Relaxed structures: amorphous Si79Al11B10 oxide

A learned potential made each cell by melting and quenching, and DFT then relaxed it at 0 K.

A cell of the glass, with its volume free (Al4B4O66Si27), relaxed in r2SCAN+rVV10:
101
Lattice="11.6281 0 0 0 11.6281 0 0 0 11.6281" pbc="T T T"
O 6.421 0.995 0.351
Si 1.055 2.924 0.402
O 11.399 10.075 0.577
Si 5.002 4.041 0.922
O 1.356 4.448 0.894
O 10.725 7.456 0.918
O 6.423 4.776 0.996
O 9.746 4.773 1.081
O 3.88 5.02 1.536
O 1.35 1.935 1.662
Si 9.983 6.25 1.699
Si 11.192 8.899 1.65
Si 5.937 1.323 1.837
O 6.193 8.502 1.818
O 5.082 2.702 1.861
B 4.904 8.486 1.888
O 8.354 6.67 1.991
O 3.672 8.46 1.963
Si 2.36 4.947 2.092
O 4.962 0.152 2.387
O 9.776 9.339 2.365
Al 7.171 5.144 2.488
O 1.93 6.353 2.61
O 0.806 8.793 2.631
O 7.27 1.413 2.736
Si 7.241 7.643 2.817
O 10.717 6.209 3.127
Al 2.258 7.948 3.062
Si 1.811 2.268 3.195
O 2.277 3.815 3.259
O 7.884 3.912 3.381
O 6.401 6.442 3.42
B 9.283 9.171 3.592
O 3.005 1.344 3.724
Si 4.195 0.272 3.825
O 9.596 1.922 3.801
Si 8.035 2.374 3.784
O 7.975 8.715 3.752
O 0.54 2.07 4.157
O 3.561 10.478 4.169
Si 10.968 5.716 4.641
Si 10.754 2.578 4.7
O 10.524 4.187 4.668
O 2.944 8.093 4.656
O 10.044 9.313 4.711
O 5.3 0.635 4.924
O 7.463 2.088 5.259
O 0.827 5.843 5.267
Si 3.036 9.521 5.365
O 10.067 6.754 5.533
O 1.499 9.957 5.741
Si 6.494 1.005 5.953
Si 9.935 8.292 5.951
O 10.671 2.222 6.282
B 1.276 5.257 6.429
O 7.312 11.325 6.442
O 1.094 3.905 6.672
O 3.937 9.78 6.689
O 8.669 8.532 6.904
O 11.054 8.849 7.056
O 5.778 1.814 7.153
Si 0.784 9.83 7.157
Al 7.597 9.88 7.335
Si 11.424 3.184 7.351
O 1.829 6.048 7.391
O 0.355 11.302 7.622
O 10.471 4.431 7.781
O 6.176 9.124 7.858
Si 4.794 9.869 8.079
O 1.692 9.025 8.185
Si 5.355 1.36 8.63
O 0.251 2.183 8.552
Al 9.89 8.638 8.615
O 5.051 11.399 8.584
Si 11.498 0.636 8.836
O 9.89 6.911 8.797
O 8.719 10.1 8.76
O 9.882 0.558 8.917
Si 1.907 5.75 9.001
O 3.99 2.098 9.072
Si 10.476 5.45 9.067
O 2.862 4.491 9.265
O 4.02 9.152 9.308
B 8.978 11.308 9.423
Si 2.521 8.645 9.518
O 6.622 1.794 9.565
O 0.408 5.488 9.559
O 2.514 7.05 9.732
O 10.989 9.353 9.733
Si 3.367 3.193 10.071
O 0.5 0.05 10.212
O 9.618 4.651 10.18
O 8.264 0.022 10.517
Si 0.357 10.123 10.715
O 1.82 9.407 10.757
Si 7.501 1.423 10.868
O 2.105 2.551 10.86
O 4.574 3.622 11.059
O 8.508 2.608 11.397
O 11.132 2.853 11.545
Si 9.739 3.686 11.454

A cell of the glass, with its volume free (Al4B4O66Si27), relaxed in r2SCAN+rVV10:
101
Lattice="11.2864 0 0 0 11.2864 0 0 0 11.2864" pbc="T T T"
O 3.67 6.697 0.127
O 10.775 10.444 0.2
O 7.043 6.454 0.281
Si 4.871 10.547 0.294
B 11.091 4.417 0.435
O 4.058 0.612 0.496
O 6.295 3.119 0.813
O 3.831 4.121 0.828
O 9.372 1.322 0.87
O 0.79 3.579 0.95
O 1.281 0.931 1.1
O 9.933 4.658 1.089
O 5.595 10.125 1.636
Al 0.524 10.527 1.604
Si 5.186 3.873 1.709
Si 6.862 6.378 1.919
Si 1.028 2.324 1.969
O 8.165 9.738 2.098
O 5.667 5.334 2.192
O 1.976 9.797 2.198
Si 9.414 1.738 2.469
O 6.469 7.803 2.546
Si 9.324 4.645 2.593
O 8.189 5.799 2.628
Si 6.648 9.412 2.575
O 10.992 1.993 2.829
O 8.665 3.149 2.763
O 2.294 2.477 2.947
O 10.73 10.169 2.915
O 4.871 3.015 3.003
O 2.613 7.427 3.167
Si 9.185 10.253 3.258
O 8.837 0.569 3.437
Si 2.512 9.015 3.473
O 10.463 4.972 3.641
Si 3.677 2.271 3.771
O 4.178 0.752 3.935
O 6.349 10.186 3.979
O 3.916 9.507 4.085
B 2.844 6.574 4.229
O 8.777 9.189 4.474
Si 4.9 10.699 4.507
O 1.85 5.817 4.725
O 4.101 6.635 4.825
O 1.576 9.156 4.835
Al 0.141 5.626 4.878
O 10.826 7.399 5.058
O 3.472 2.99 5.205
Si 9.495 8.376 5.644
Si 0.547 8.536 5.846
O 5.133 10.929 6.087
O 11.203 4.647 6.289
O 10.57 9.464 6.279
Si 4.532 6.407 6.358
Si 4.263 3.365 6.562
O 4.921 4.844 6.552
O 8.828 7.425 6.715
O 5.38 2.225 6.832
O 5.773 7.336 6.883
O 0.989 7.741 7.175
Si 5.275 0.672 7.317
O 3.339 6.899 7.332
O 10.289 2.274 7.392
Si 10.761 3.848 7.545
O 2.661 9.617 7.605
O 1.21 0.636 7.773
O 3.19 3.351 7.755
Si 2.381 8.04 7.936
O 6.618 0.337 8.151
O 3.9 0.528 8.181
Si 0.092 1.595 8.418
Si 6.207 7.707 8.401
Si 2.488 11.039 8.396
O 0.784 3.221 8.533
Al 8.675 7.412 8.453
O 9.905 4.735 8.566
O 7.451 8.694 8.579
O 7.144 6.323 8.912
Si 2.365 3.442 9.106
O 4.971 7.885 9.391
O 2.355 7.899 9.537
B 10.327 5.577 9.608
O 9.86 6.843 9.581
Si 7.063 0.313 9.711
O 10.768 1.227 9.84
O 2.634 4.859 9.818
O 2.142 10.871 9.938
O 8.582 11.136 10.039
O 2.498 2.27 10.129
O 5.224 5.071 10.115
O 6.968 1.835 10.241
Si 6.779 5.487 10.293
O 7.596 4.099 10.359
Si 3.707 7.978 10.431
O 5.996 10.641 10.43
O 11.228 5.031 10.505
Si 9.864 0.334 10.917
B 6.958 2.991 10.912
Si 3.795 5.177 10.896
Al 2.52 0.842 11.07
O 3.878 9.308 11.257

A cell of the glass, with its volume free (Al5B3O66Si27), relaxed in r2SCAN+rVV10:
101
Lattice="11.3079 0 0 0 11.3079 0 0 0 11.3079" pbc="T T T"
O 3.971 8.475 0.119
O 6.403 6.77 0.179
O 3.323 11.092 0.298
O 0.241 3.631 0.541
O 4.685 3.796 0.524
B 1.558 4.022 0.545
Si 7.836 6.411 0.781
O 1.495 9.256 0.806
Al 4.943 7.314 0.884
O 6.956 2.487 1.029
B 3.809 4.674 1.07
O 8.01 4.844 1.065
O 3.97 5.95 1.333
O 10.448 10.929 1.252
O 2.499 4.055 1.62
Si 0.637 10.188 1.786
Si 3.091 0.298 1.854
Si 7.636 3.585 1.994
O 1.45 0.252 2.07
O 3.715 1.72 2.167
O 8.003 7.132 2.227
O 5.655 8.311 2.309
O 8.035 9.708 2.555
O 9.012 3.141 2.729
Si 7.223 8.388 2.82
O 11.146 9.313 2.849
Al 9.642 10.24 2.776
O 3.585 10.401 2.765
Al 3.132 3.042 3.133
O 6.611 3.94 3.172
Al 4.568 9.246 3.429
O 4.213 4.119 3.977
Si 9.335 3.908 4.124
O 8.758 5.446 4.112
O 9.794 11.248 4.143
O 2.045 2.373 4.25
O 10.922 3.96 4.35
O 3.854 7.987 4.366
O 5.842 9.998 4.362
Si 5.717 4.231 4.488
O 7.274 7.945 4.5
Si 7.788 6.347 5.044
O 6.31 5.673 5.074
O 0.872 0.314 5.408
O 8.673 3.125 5.362
Si 10.741 10.909 5.38
Si 6.479 9.161 5.545
O 11.164 9.309 5.52
Si 1.685 1.688 5.626
O 1.612 5.047 5.641
O 6.067 3.215 5.717
Si 0.261 4.131 5.826
Si 3.805 8.071 5.954
O 8.621 6.815 6.31
O 2.558 9.079 6.346
O 7.667 9.857 6.333
Si 7.479 2.781 6.39
O 0.702 2.71 6.454
O 5.319 8.501 6.475
O 7.42 1.18 6.555
O 2.978 1.364 6.57
Si 0.973 8.872 6.598
O 9.866 0.044 6.676
O 3.384 6.696 6.709
O 10.603 4.932 6.829
O 0.714 7.215 6.823
Si 1.944 6.014 6.874
Si 8.298 11.214 6.983
Al 10.142 6.559 7.139
O 7.821 3.524 7.786
O 0.513 9.647 7.906
Si 3.036 1.327 8.186
O 1.858 5.239 8.276
O 9.945 7.344 8.648
O 8.191 11.078 8.565
O 4.349 0.509 8.671
O 1.685 0.61 8.726
O 2.987 2.86 8.749
O 7.817 5.883 9.024
Si 1.086 10.482 9.135
Si 1.85 3.913 9.192
Si 7.916 4.273 9.223
O 0.397 3.205 9.307
Si 8.613 7.236 9.53
O 7.711 8.61 9.481
B 5.227 0.467 9.729
O 2.294 9.586 9.715
Si 7.562 10.199 9.752
O 6.017 10.655 9.918
O 9.323 3.957 10.016
O 6.634 3.762 10.056
O 11.129 10.695 10.115
O 5.325 1.551 10.539
Si 10.628 3.139 10.52
O 2.178 4.445 10.704
O 10.074 1.658 10.869
Si 10.002 0.061 11.035
O 8.529 10.706 10.972
O 8.989 6.964 11.096
Si 5.873 2.899 11.185
Si 2.849 9.562 11.231

A cell of the glass, with its volume free (Al4B4O66Si27), relaxed in r2SCAN+rVV10:
101
Lattice="11.247 0 0 0 11.247 0 0 0 11.247" pbc="T T T"
Al 10.236 7.316 0.005
Si 8.774 11.074 0.044
Si 0.052 9.619 0.11
Si 2.048 3.425 0.19
O 8.296 1.339 0.32
Si 7.819 2.874 0.287
O 11.014 5.697 0.264
Si 2.999 10.111 0.329
O 4.429 6.095 0.418
O 6.338 7.879 0.372
O 10.302 10.812 0.579
O 7.808 10.03 0.797
O 8.857 7.549 0.97
O 3.33 3.428 1.128
O 0.741 3.77 1.104
O 0.307 8.34 1.186
Si 7.586 8.47 1.204
O 3.655 11.191 1.358
B 0.543 5.132 1.488
Al 3.608 5.113 1.572
O 1.867 5.916 1.614
O 7.631 3.464 1.75
O 2.918 8.974 1.663
Al 1.659 7.633 2.074
O 10.92 5.403 2.569
Si 3.712 10.187 2.66
O 7.184 8.448 2.778
O 5.15 9.656 3.042
O 4.408 5.18 3.078
O 11.243 1.212 3.32
Si 7.854 2.963 3.259
O 8.433 1.484 3.369
B 6.06 8.713 3.483
O 6.343 2.925 3.838
O 1.791 7.673 3.753
O 8.92 4.022 3.915
Si 10.354 4.795 3.938
O 2.859 10.798 3.86
Al 9.741 0.68 4.067
O 0.279 3.759 4.446
Si 0.526 2.171 4.497
O 5.797 8.013 4.611
Si 4.579 5.158 4.655
O 10.159 6.055 4.927
O 9.232 10.513 4.874
O 4.566 1.146 5.028
O 2.007 1.817 5.001
Si 3.052 0.586 5.116
Si 5.503 2.479 5.135
O 6.047 5.723 5.131
B 6.575 6.964 5.078
Si 2.409 7.296 5.158
O 3.391 6.041 5.272
O 4.497 3.711 5.411
O 7.835 7.21 5.506
O 10.586 1.638 5.589
O 3.217 8.599 5.704
Si 9.347 6.965 5.962
O 6.652 2.177 6.222
O 1.242 6.963 6.238
O 9.967 8.434 6.258
Si 9.358 9.926 6.359
O 2.704 11.022 6.483
Si 3.044 9.517 7.008
Si 10.363 1.249 7.178
O 7.983 10.009 7.248
O 10.376 10.89 7.209
O 9.374 6.229 7.417
O 8.982 1.994 7.551
Si 7.367 2.194 7.649
Si 1.533 7.192 7.804
O 4.429 9.599 7.82
O 1.961 8.765 7.992
O 0.344 1.732 8.074
O 2.176 3.607 8.124
O 7.038 3.628 8.322
O 2.727 6.216 8.324
O 6.827 0.894 8.455
B 10.132 6.429 8.497
O 0.179 6.81 8.58
Si 7.506 10.673 8.656
Si 1.01 2.866 8.98
O 4.57 4.301 9.042
Si 3.016 4.754 8.951
Si 4.958 9.138 9.264
O 11.084 3.951 9.352
O 6.443 9.724 9.392
Si 6.114 4.171 9.546
O 4.948 7.549 9.483
O 9.553 6.113 9.748
O 8.748 10.853 9.681
O 6.556 5.621 10.117
O 10.603 8.708 10.237
O 1.625 2.245 10.372
O 2.312 4.709 10.413
Si 10.191 4.72 10.434
O 3.981 9.769 10.399
O 6.431 3.077 10.715
Si 5.565 6.747 10.773
O 9.022 3.768 10.894
O 1.499 10.295 11.068
